Relaxed structures from a DFT study of these cases:
- an O vacancy with 2 La in place of 2 Hf beside it near the interface of amorphous HfO2 on amorphous InGaZnO4
- an O vacancy near the interface of amorphous HfO2 on amorphous InGaZnO4

They can include metastable forms and reference structures, such as a clean host or a free molecule. Learned potentials proposed many of the starting structures, and made any amorphous part.

A periodic cell (Ga20Hf38In20La2O159Zn20), relaxed in r2SCAN:
259
Lattice="11 0 0 0 11 0 0 0 26.3517" pbc="T T T"
O 7.971 1.219 0.077
O 6.097 8.524 0.157
In 1.771 9.44 0.252
O 4.39 5.851 0.436
O 5.295 0.176 0.466
Ga 0.837 4.423 0.701
O 3.476 8.393 0.706
O 10.368 5.677 0.798
Zn 5.271 2.112 0.973
In 9.678 2.141 0.984
O 0.227 8.031 1.151
O 7.733 9.92 1.542
O 7.203 5.492 1.619
Zn 6.952 7.521 1.602
In 4.935 9.671 1.845
In 1.938 1.159 1.882
O 0.706 2.889 1.948
O 0.771 10.374 1.902
O 1.83 5.456 1.972
In 9.731 9.516 1.95
Zn 7.32 0.704 2.132
O 3.685 2.304 2.184
Ga 9.022 5.587 2.156
In 3.654 6.702 2.197
O 6.581 2.485 2.414
O 8.745 7.493 2.352
Ga 0.69 6.87 2.533
O 9.242 3.762 2.596
O 3.294 10.659 2.736
O 9.248 1.016 2.84
Zn 2.977 3.933 2.845
Zn 6.208 4.298 2.82
O 5.356 7.822 2.84
O 2.041 7.928 3.146
O 4.564 4.982 3.449
O 5.929 10.928 3.446
Ga 1.803 9.762 3.509
O 10.473 6 3.636
Zn 4.381 1.153 3.698
In 0.066 3.877 3.801
Zn 8.233 2.549 3.867
O 10.225 9.271 4.033
O 1.214 0.697 4.112
O 1.966 4.005 4.509
O 7.609 5.902 4.581
In 9.044 7.54 4.599
In 10.23 0.338 4.717
In 5.705 7.065 4.785
Ga 6.84 10.32 4.92
O 3.56 6.692 5.016
O 7.213 8.564 5.031
O 6.901 3.117 5.142
O 2.501 9.647 5.223
O 10.065 2.774 5.252
O 3.835 1.994 5.413
O 8.262 0.447 5.482
In 3.614 4.638 5.591
Ga 7.26 4.705 5.948
In 2.148 0.644 6.029
Ga 2.983 8.085 5.995
Zn 5.592 2.014 6.157
O 5.815 0.003 6.283
O 5.571 5.404 6.322
O 9.71 7.379 6.645
O 0.092 10.667 6.621
O 4.764 8.293 6.712
Zn 10.992 8.76 6.938
Ga 10.6 3.181 6.984
Ga 8.024 0.883 7.278
O 1.029 1.989 7.327
O 1.796 7.826 7.376
Ga 4.82 9.994 7.411
O 8.291 4.739 7.491
O 2.991 4.561 7.608
O 3.103 10.595 7.649
O 0.023 4.869 7.656
O 6.655 2.043 7.797
Zn 5.469 6.768 7.75
Ga 9.562 6.053 7.916
O 9.405 2.108 7.996
Zn 1.776 5.998 8.108
Zn 2.301 2.906 8.323
O 8.622 10.577 8.405
In 10.744 0.431 8.675
O 7.163 7.122 8.709
O 0.211 9.202 8.917
Ga 2.115 9.529 8.853
O 5.723 10.198 8.993
O 4.035 2.467 9.109
In 7.855 3.329 9.069
O 4.563 6.056 9.243
In 7.508 9.042 9.27
Zn 5.599 1.228 9.436
Ga 4.46 4.252 9.511
O 9.875 6.598 9.737
O 3.461 8.632 9.712
O 1.665 0.095 9.871
O 1.86 6.204 10.095
O 1.251 2.884 10.192
O 6.241 4.227 10.172
O 7.218 1.723 10.419
Ga 10.578 8.221 10.364
In 6.197 6.425 10.564
Ga 4.693 9.704 10.718
O 10.257 0.759 10.771
O 8.946 3.962 10.767
Ga 1.626 4.576 10.837
O 8.962 9.113 10.833
In 2.875 1.587 10.938
O 4.631 0.507 11.029
O 3.434 4.049 11.146
Ga 2.896 7.469 11.131
O 6.199 8.602 11.098
In 8.326 0.32 11.4
Ga 9.472 5.692 11.395
O 1.142 8.42 11.412
Zn 0.82 10.55 11.631
In 10.352 2.646 11.694
Zn 7.019 3.206 11.89
O 0.115 4.694 11.93
O 7.724 6.186 12.014
O 4.415 6.459 11.963
O 3.696 8.976 12.235
O 2.231 0.495 12.719
O 10.042 7.089 12.661
Ga 4.097 4.735 12.816
O 8.393 2.073 12.856
In 8.454 8.53 12.891
Zn 5.235 8.069 13.018
O 10.568 9.662 13.032
O 5.859 4.121 13.202
O 7.751 10.509 13.165
Ga 0.604 8.027 13.254
O 0.314 2.078 13.443
O 2.863 3.425 13.549
O 1.911 6.583 13.454
Zn 6.736 5.929 13.751
Zn 3.117 9.904 13.837
Zn 10.735 0.256 14.026
O 6.841 7.891 14.095
La 0.775 4.571 14.245
Hf 2.341 1.699 14.503
Hf 7.882 1.049 14.648
O 4.244 5.558 14.579
O 1.602 8.75 14.749
O 4.375 8.379 14.893
O 3.752 0.313 14.986
Hf 2.919 7.018 15.213
O 6.29 2.237 15.371
O 9.411 0.086 15.462
O 9.194 2.526 15.481
Hf 5.22 3.979 15.526
O 1.038 0.276 15.58
O 6.746 5.404 15.636
O 10.664 6.138 15.605
O 6.547 10.672 15.652
O 1.097 2.761 15.796
La 8.871 4.688 15.936
O 3.681 2.652 16.075
O 2.114 5.335 16.13
Hf 5.925 8.758 16.171
Hf 5.094 0.816 16.489
Hf 10.55 1.51 16.65
Hf 1.031 9.602 16.769
O 7.6 7.933 16.874
O 2.263 7.833 17.071
O 10.627 8.173 17.266
Hf 0.625 6.343 17.379
Hf 2.1 3.505 17.469
O 10.975 4.268 17.507
O 5.346 4.361 17.477
O 4.844 9.963 17.48
O 5.046 7.426 17.584
O 10.496 10.655 17.803
O 8.23 4.776 18.006
Hf 6.624 6.136 18.102
O 2.295 10.33 18.1
O 5.869 1.488 18.217
O 9.353 2.049 18.221
Hf 8.896 8.802 18.195
O 1.058 1.908 18.311
O 3.42 2.532 18.654
O 2.154 5.267 18.651
O 7.944 10.51 18.749
Hf 3.557 8.629 18.765
Hf 9.865 3.887 19.194
O 10.599 6.143 19.241
O 7.99 7.274 19.248
Hf 5.235 3.322 19.268
Hf 9.724 0.534 19.557
Hf 2.558 0.914 19.607
O 5.802 5.425 19.746
O 1.691 7.964 19.672
Hf 6.535 0.596 20.01
O 9.9 8.886 20.016
O 6.984 2.678 20.25
O 3.418 10.119 20.294
Hf 1.395 5.91 20.372
O 0.61 0.147 20.464
O 4.725 1.468 20.525
O 8.698 4.859 20.492
O 4.335 7.737 20.473
O 9.886 2.296 20.611
O 0.485 4.153 20.706
Hf 9.239 6.782 20.834
O 4.182 3.975 20.876
Hf 0.675 9.159 21.019
O 8.307 0.377 21.08
O 2.287 2.028 21.348
O 6.134 10.074 21.432
Hf 4.685 5.906 21.546
O 0.148 7.116 21.741
Hf 7.624 3.791 21.832
Hf 0.427 2.411 21.875
O 7.991 7.919 21.921
O 2.589 6.114 21.97
Hf 4.255 9.351 22.09
Hf 4.157 2.47 22.335
O 6.494 5.38 22.295
O 2.15 8.859 22.444
Hf 7.995 9.87 22.429
O 10.141 9.626 22.6
O 4.085 0.3 22.818
O 8.896 5.61 22.824
O 6.237 2.594 22.918
O 5.089 7.561 23.005
O 8.898 2.916 23.171
O 4.147 4.419 23.253
O 0.611 0.943 23.447
Hf 1.598 7.151 23.426
O 0.522 3.546 23.529
Hf 7.267 6.848 23.573
O 8.586 0.207 24.056
O 7.249 8.903 24.134
O 3.273 2.192 24.296
Hf 9.761 4.52 24.309
Hf 10.471 10.516 24.401
Hf 7.448 2.069 24.515
O 0.136 6.16 24.514
O 3.947 9.375 24.538
O 6.182 0.441 24.573
O 2.965 6.504 24.709
Hf 4.182 0.327 24.844
O 5.894 6.023 24.882
O 0.706 8.753 24.878
Hf 1.25 2.155 24.994
Hf 3.985 4.486 25.193
O 8.544 6.54 25.204
Hf 4.594 7.577 25.325
O 8.17 3.807 25.388
O 5.531 3.236 25.783
Hf 10.213 7.381 25.826
Hf 7.325 10.152 25.816
O 10.707 3.381 25.906
O 9.361 9.339 25.897
O 10.899 0.845 25.965
O 2.24 3.802 26.01
O 2.451 0.487 26.131
Zn 6.787 4.881 26.194

A periodic cell (Ga20Hf38In20La2O159Zn20), relaxed in r2SCAN:
259
Lattice="11 0 0 0 11 0 0 0 26.3517" pbc="T T T"
O 7.961 1.222 0.04
O 6.093 8.519 0.13
In 1.761 9.451 0.272
O 5.295 0.164 0.438
O 4.4 5.85 0.422
Ga 0.835 4.421 0.701
O 3.472 8.396 0.687
O 10.37 5.668 0.793
Zn 5.275 2.099 0.961
In 9.668 2.125 0.971
O 0.225 8.032 1.16
O 7.705 9.902 1.529
O 7.202 5.466 1.595
Zn 6.956 7.5 1.569
In 4.952 9.658 1.826
In 1.943 1.166 1.89
O 0.706 2.882 1.935
O 0.772 10.377 1.912
O 1.828 5.447 1.988
In 9.717 9.524 1.96
Zn 7.321 0.678 2.145
Ga 9.017 5.559 2.14
O 3.696 2.314 2.188
In 3.644 6.705 2.161
O 8.744 7.465 2.33
O 6.59 2.453 2.396
Ga 0.692 6.878 2.548
O 9.24 3.728 2.571
O 3.308 10.659 2.684
O 9.274 0.932 2.779
Zn 6.227 4.262 2.81
O 5.353 7.808 2.806
Zn 3.033 3.948 2.888
O 2.054 7.932 3.152
O 4.609 5.034 3.429
Ga 1.849 9.776 3.519
O 5.919 10.885 3.454
O 10.478 5.968 3.626
Zn 4.377 1.122 3.692
In 0.08 3.859 3.774
Zn 8.259 2.48 3.868
O 10.221 9.199 4.019
O 1.243 0.665 4.128
O 1.976 3.972 4.524
O 7.614 5.815 4.55
In 9.053 7.47 4.607
In 10.256 0.256 4.702
In 5.69 6.942 4.701
Ga 6.86 10.229 4.886
O 7.205 8.463 4.996
O 10.02 2.66 5.113
O 6.902 3.028 5.13
O 3.543 6.658 5.056
O 2.626 9.677 5.199
O 8.28 0.362 5.418
O 3.833 1.938 5.401
In 3.532 4.637 5.697
Ga 7.259 4.62 5.921
Ga 3.057 8.117 5.99
In 2.163 0.648 6.097
Zn 5.552 1.983 6.174
O 5.556 5.306 6.287
O 5.956 10.938 6.338
O 9.819 7.232 6.629
O 0.14 10.567 6.573
O 4.835 8.262 6.707
Ga 10.404 2.988 6.874
Zn 0.057 8.653 6.946
Ga 7.866 0.724 7.229
O 0.944 1.949 7.328
O 8.298 4.669 7.449
O 1.956 7.9 7.445
Ga 4.866 9.958 7.431
O 2.974 4.576 7.733
O 10.955 4.551 7.667
Zn 5.615 6.712 7.658
O 3.164 10.572 7.666
O 6.583 1.978 7.801
O 9.269 1.957 7.918
Ga 9.678 5.898 7.909
O 8.594 10.445 8.316
Zn 1.611 3.42 8.372
Zn 2.667 6.457 8.544
In 10.704 0.361 8.59
O 7.195 7 8.706
O 0.222 9.172 8.869
Ga 2.151 9.544 8.892
In 7.808 3.26 9.024
O 5.729 10.108 9.026
O 3.971 2.362 9.09
O 4.515 6.025 9.083
In 7.491 8.94 9.22
Ga 4.348 4.15 9.349
Zn 5.554 1.172 9.479
O 9.903 6.537 9.739
O 1.608 0.116 9.812
O 3.37 8.571 9.861
O 6.146 4.199 10.002
O 1.091 3.03 10.246
O 1.785 6.283 10.27
Ga 10.572 8.211 10.293
O 7.228 1.654 10.404
In 6.13 6.329 10.518
O 10.229 0.799 10.668
In 2.873 1.579 10.765
O 8.863 3.937 10.775
O 8.951 9.058 10.774
Ga 4.717 9.585 10.812
O 4.599 0.398 11.034
Ga 1.545 4.668 11.036
O 3.333 4 11.12
O 6.259 8.473 11.059
In 8.383 0.196 11.328
Ga 9.447 5.688 11.411
O 0.986 8.584 11.445
Ga 2.707 7.504 11.464
In 10.353 2.662 11.62
Zn 0.767 10.664 11.639
Zn 7.062 3.111 11.823
O 4.396 6.405 11.782
O 7.704 6.172 11.989
O 10.994 4.735 12.098
O 3.742 8.933 12.357
O 2.179 0.701 12.612
Ga 4.219 4.686 12.645
In 8.041 8.286 12.653
O 9.9 7.151 12.832
O 8.361 1.879 12.855
O 7.449 10.29 12.933
O 5.958 4.116 13.008
O 10.449 9.941 13.006
O 1.934 6.824 13.178
Zn 4.975 7.658 13.254
Ga 0.39 8.222 13.268
O 0.256 2.254 13.465
O 3.371 3.366 13.781
Zn 6.84 5.704 13.899
Zn 3.021 9.822 13.879
Zn 10.45 0.502 14.033
O 6.678 7.7 14.182
Hf 7.42 0.733 14.342
O 4.322 5.787 14.265
Hf 2.287 1.797 14.416
La 10.806 4.513 14.606
O 1.424 8.836 14.75
O 3.508 0.254 14.988
O 4.116 8.316 15.023
Hf 2.675 6.853 15.123
O 6.04 2.046 15.219
O 9.007 0.628 15.437
O 0.822 0.375 15.527
Hf 4.713 4.104 15.464
O 6.264 10.479 15.518
O 0.722 6.318 15.642
O 9.509 3.132 15.696
O 6.636 5.029 15.668
O 1.15 2.923 15.768
O 3.6 2.439 16.233
O 3.007 5.047 16.209
Hf 5.777 8.592 16.16
Hf 4.857 0.709 16.453
Hf 10.644 1.696 16.646
Hf 0.97 9.676 16.708
La 7.536 3.024 16.869
O 7.522 7.889 16.902
O 2.282 7.893 17.087
O 10.561 8.208 17.265
Hf 2.16 3.614 17.483
O 5.378 4.188 17.515
O 4.783 9.884 17.525
O 0.201 4.483 17.552
Hf 0.742 6.56 17.649
O 5.035 7.351 17.669
O 10.416 10.72 17.701
O 8.322 4.8 18.043
O 2.259 10.418 18.026
O 5.846 1.464 18.118
Hf 6.693 6.092 18.077
O 9.301 2.123 18.192
Hf 8.815 8.785 18.202
O 0.963 1.965 18.286
O 2.246 5.434 18.732
Hf 3.543 8.606 18.727
O 7.903 10.534 18.707
O 3.312 2.58 18.77
Hf 9.965 4.004 19.149
Hf 5.123 3.341 19.344
O 7.987 7.249 19.276
O 10.596 6.17 19.359
Hf 9.711 0.548 19.505
Hf 2.476 0.902 19.595
O 1.591 7.954 19.609
O 5.805 5.392 19.751
Hf 6.504 0.584 19.978
O 9.861 8.943 20.002
O 6.966 2.689 20.146
O 3.342 10.12 20.273
O 0.572 0.151 20.424
O 4.723 1.487 20.519
O 9.92 2.323 20.527
O 8.772 4.841 20.539
Hf 1.436 5.909 20.492
O 4.287 7.741 20.484
O 0.549 4.159 20.727
O 4.084 4.026 20.921
Hf 9.231 6.778 20.895
O 8.285 0.408 21.035
Hf 0.642 9.167 21.013
O 2.254 1.994 21.371
O 6.111 10.085 21.393
Hf 4.702 5.934 21.554
Hf 7.597 3.774 21.764
O 0.158 7.144 21.779
Hf 0.394 2.405 21.873
O 7.952 7.948 21.909
O 2.616 6.168 22.058
Hf 4.22 9.357 22.07
Hf 4.12 2.471 22.349
O 6.52 5.388 22.284
O 2.125 8.895 22.431
Hf 7.978 9.892 22.402
O 10.124 9.637 22.584
O 4.075 0.302 22.804
O 8.923 5.698 22.847
O 6.226 2.58 22.862
O 5.09 7.577 23
O 8.895 2.941 23.101
O 4.167 4.414 23.276
O 0.585 0.948 23.441
O 0.511 3.551 23.521
Hf 1.583 7.213 23.486
Hf 7.268 6.872 23.584
O 8.58 0.235 24.02
O 7.255 8.932 24.116
O 3.256 2.181 24.289
Hf 9.766 4.522 24.282
Hf 10.45 10.521 24.399
O 6.168 0.45 24.545
Hf 7.438 2.071 24.475
O 0.122 6.176 24.529
O 3.923 9.371 24.514
O 2.945 6.517 24.74
Hf 4.169 0.32 24.835
O 5.888 6.029 24.863
O 0.698 8.767 24.887
Hf 1.237 2.152 24.993
Hf 3.982 4.488 25.207
O 8.51 6.569 25.241
O 8.159 3.813 25.327
Hf 4.589 7.581 25.311
O 5.529 3.228 25.769
Hf 10.192 7.382 25.848
Hf 7.311 10.167 25.807
O 10.694 3.381 25.895
O 9.351 9.356 25.894
O 10.891 0.841 25.954
O 2.23 3.799 26.002
O 2.442 0.495 26.125
Zn 6.79 4.881 26.167

A periodic cell (Ga20Hf38In20La2O159Zn20), relaxed in r2SCAN:
259
Lattice="11 0 0 0 11 0 0 0 26.3517" pbc="T T T"
O 7.955 1.206 0.037
O 6.078 8.512 0.107
O 4.375 5.848 0.35
In 1.733 9.466 0.274
O 5.273 0.185 0.429
O 3.456 8.41 0.624
Ga 0.85 4.418 0.72
O 10.372 5.662 0.768
Zn 5.249 2.123 0.975
In 9.652 2.137 0.972
O 0.207 8.03 1.171
O 7.677 9.89 1.526
O 7.2 5.487 1.578
Zn 6.94 7.518 1.58
In 4.936 9.669 1.804
In 1.941 1.169 1.927
O 0.703 2.877 1.946
O 0.775 10.378 1.926
O 1.823 5.44 2.015
In 9.701 9.532 1.964
Zn 7.307 0.681 2.134
Ga 9.017 5.558 2.107
In 3.631 6.711 2.077
O 3.692 2.331 2.237
O 6.614 2.478 2.349
O 8.731 7.459 2.335
O 9.233 3.73 2.569
Ga 0.69 6.886 2.568
O 3.304 10.654 2.704
O 9.276 0.909 2.75
Zn 6.272 4.278 2.833
O 5.31 7.828 2.788
Zn 3.091 3.979 2.991
O 2.077 7.929 3.126
O 4.648 5.13 3.348
O 5.905 10.899 3.435
O 10.466 5.962 3.621
Ga 1.867 9.757 3.553
Zn 4.354 1.106 3.73
In 0.077 3.862 3.773
Zn 8.259 2.446 3.865
O 10.188 9.176 4.014
O 1.255 0.623 4.165
O 7.527 5.769 4.539
O 1.967 3.947 4.574
In 8.99 7.448 4.595
In 10.258 0.217 4.698
In 5.581 6.86 4.665
Ga 6.825 10.182 4.851
O 7.124 8.409 4.966
O 10.029 2.609 5.08
O 6.864 2.974 5.099
O 3.442 6.572 5.145
O 8.258 0.327 5.346
O 2.596 9.603 5.252
O 3.798 1.891 5.445
In 3.394 4.601 5.897
Ga 7.19 4.564 5.909
Ga 3 8.049 6.083
In 2.143 0.611 6.166
Zn 5.521 1.946 6.197
O 5.472 5.207 6.313
O 5.935 10.884 6.321
O 9.767 7.229 6.597
O 0.146 10.537 6.594
O 4.806 8.189 6.735
Ga 10.404 2.942 6.841
Zn 10.998 8.617 7.043
Ga 7.881 0.688 7.155
O 0.957 1.98 7.388
O 8.241 4.62 7.417
Ga 4.855 9.9 7.41
O 10.887 4.556 7.582
O 1.939 7.825 7.574
Zn 5.628 6.648 7.655
O 3.159 10.49 7.703
O 6.616 1.921 7.77
O 9.271 1.897 7.865
O 2.914 4.545 7.928
Ga 9.583 5.897 7.883
O 8.602 10.374 8.189
Zn 1.373 3.571 8.516
In 10.686 0.326 8.583
O 7.243 6.929 8.649
Zn 2.686 6.437 8.792
Ga 2.12 9.462 8.934
O 4.128 2.256 8.984
In 7.806 3.187 9.006
O 0.186 9.151 8.951
O 5.733 10.05 9.022
O 4.6 5.957 9.14
In 7.557 8.872 9.123
Ga 4.388 4.071 9.368
Zn 5.595 1.06 9.466
O 9.96 6.566 9.638
O 1.627 0.114 9.763
O 3.392 8.475 9.875
O 6.193 4.092 10.132
O 7.188 1.586 10.419
O 1.128 3.032 10.375
O 9.028 3.913 10.504
Ga 10.563 8.189 10.465
O 10.214 0.818 10.639
In 2.891 1.627 10.572
O 1.91 6.127 10.562
In 6.181 6.235 10.552
O 8.919 9.16 10.709
Ga 4.805 9.446 10.719
O 3.528 3.865 11.043
O 6.332 8.381 10.989
O 4.564 0.261 11.15
Ga 9.468 5.629 11.233
In 8.388 0.191 11.345
Ga 1.655 4.51 11.438
O 1.153 8.685 11.415
In 10.289 2.665 11.617
Ga 2.764 7.525 11.574
Zn 0.79 10.738 11.566
Zn 6.79 3.033 11.864
O 7.798 6.137 11.858
O 4.484 6.357 11.984
O 10.86 4.714 12.159
O 10.031 7.353 12.34
O 3.967 8.894 12.4
O 2.228 0.858 12.471
In 8.008 8.232 12.505
Ga 4.046 4.689 12.723
O 8.247 1.995 12.846
O 10.541 9.988 12.92
O 7.504 10.31 12.983
Zn 3.764 10.683 13.027
O 2.347 3.839 13.226
O 5.568 3.769 13.242
O 1.929 6.961 13.242
Ga 0.429 8.311 13.206
Zn 5.158 7.556 13.418
O 0.177 2.124 13.45
Zn 10.54 0.385 14.12
Hf 2.204 2.003 14.247
O 6.907 7.823 14.265
Hf 7.536 0.772 14.375
La 10.839 4.451 14.577
O 4.098 5.635 14.562
O 3.682 0.611 14.714
O 1.029 8.53 14.969
Hf 2.63 7.107 15.143
O 4.26 8.281 15.075
O 6.22 2.183 15.313
Hf 5.266 4.201 15.294
Zn 8.134 6.718 15.374
O 9.091 0.442 15.458
O 6.207 10.658 15.529
O 0.922 0.324 15.564
O 9.486 2.959 15.681
O 1.123 2.83 15.763
O 3.635 2.963 15.797
O 9.945 6.236 15.765
O 6.856 5.342 15.88
O 1.666 5.505 15.957
Hf 5.733 8.791 16.275
Hf 4.851 0.934 16.408
Hf 10.668 1.643 16.698
Hf 0.909 9.646 16.778
O 7.523 7.971 16.895
La 7.666 3.027 17.052
O 2.15 7.89 17.116
Hf 0.307 6.404 17.275
Hf 2.126 3.642 17.373
O 10.468 8.276 17.351
O 5.41 4.256 17.459
O 4.675 10.083 17.476
O 0.073 4.328 17.554
O 5.053 7.518 17.773
O 10.425 10.77 17.775
O 5.949 1.518 18.074
Hf 6.674 6.103 18.101
O 2.205 10.398 18.109
O 8.309 4.83 18.178
O 1.055 2.058 18.308
O 9.374 2.093 18.295
Hf 8.787 8.849 18.289
O 3.472 2.393 18.353
O 2.294 5.306 18.605
O 7.849 10.58 18.724
Hf 3.469 8.657 18.77
Hf 5.103 3.344 19.268
Hf 10.024 3.956 19.255
O 10.612 6.186 19.269
O 8.005 7.286 19.299
Hf 9.741 0.51 19.621
Hf 2.563 0.921 19.553
O 5.752 5.406 19.729
O 1.645 8.035 19.705
Hf 6.502 0.604 19.977
O 9.85 9.155 20.029
O 6.932 2.727 20.127
Hf 1.468 5.981 20.283
O 3.377 10.144 20.299
O 4.666 1.494 20.41
O 0.63 0.2 20.461
O 4.258 7.752 20.507
O 9.942 2.307 20.63
O 8.811 4.828 20.6
O 0.571 4.209 20.71
O 4.06 4 20.84
Hf 9.248 6.753 20.919
O 8.245 0.458 21.071
Hf 0.666 9.222 21.059
O 2.299 2.041 21.304
O 6.112 10.094 21.393
Hf 4.669 5.927 21.535
O 0.131 7.176 21.722
Hf 7.573 3.771 21.776
Hf 0.47 2.442 21.883
O 7.987 7.954 21.906
O 2.564 6.142 21.954
Hf 4.234 9.363 22.091
O 6.514 5.396 22.249
Hf 4.126 2.48 22.32
Hf 7.981 9.902 22.413
O 2.131 8.892 22.466
O 10.127 9.665 22.597
O 4.076 0.343 22.782
O 6.206 2.569 22.842
O 8.917 5.711 22.868
O 5.096 7.566 22.987
O 8.836 2.973 23.156
O 4.158 4.429 23.209
O 0.609 0.965 23.443
Hf 1.564 7.161 23.415
O 0.499 3.569 23.536
Hf 7.271 6.875 23.574
O 8.575 0.24 24.027
O 7.25 8.933 24.102
O 3.258 2.223 24.264
Hf 9.748 4.529 24.321
Hf 10.449 10.537 24.413
O 6.166 0.45 24.536
Hf 7.412 2.089 24.508
O 0.113 6.182 24.514
O 3.979 9.397 24.456
O 2.953 6.509 24.658
Hf 4.169 0.344 24.822
O 5.89 6.013 24.831
O 0.684 8.771 24.885
Hf 1.238 2.158 25.011
Hf 3.974 4.478 25.157
O 8.51 6.578 25.239
Hf 4.587 7.582 25.26
O 8.168 3.805 25.405
O 5.522 3.212 25.736
Hf 10.198 7.394 25.841
Hf 7.305 10.164 25.802
O 10.705 3.377 25.907
O 9.342 9.364 25.895
O 10.893 0.844 25.962
O 2.236 3.813 25.998
O 2.447 0.518 26.119
Zn 6.766 4.892 26.169
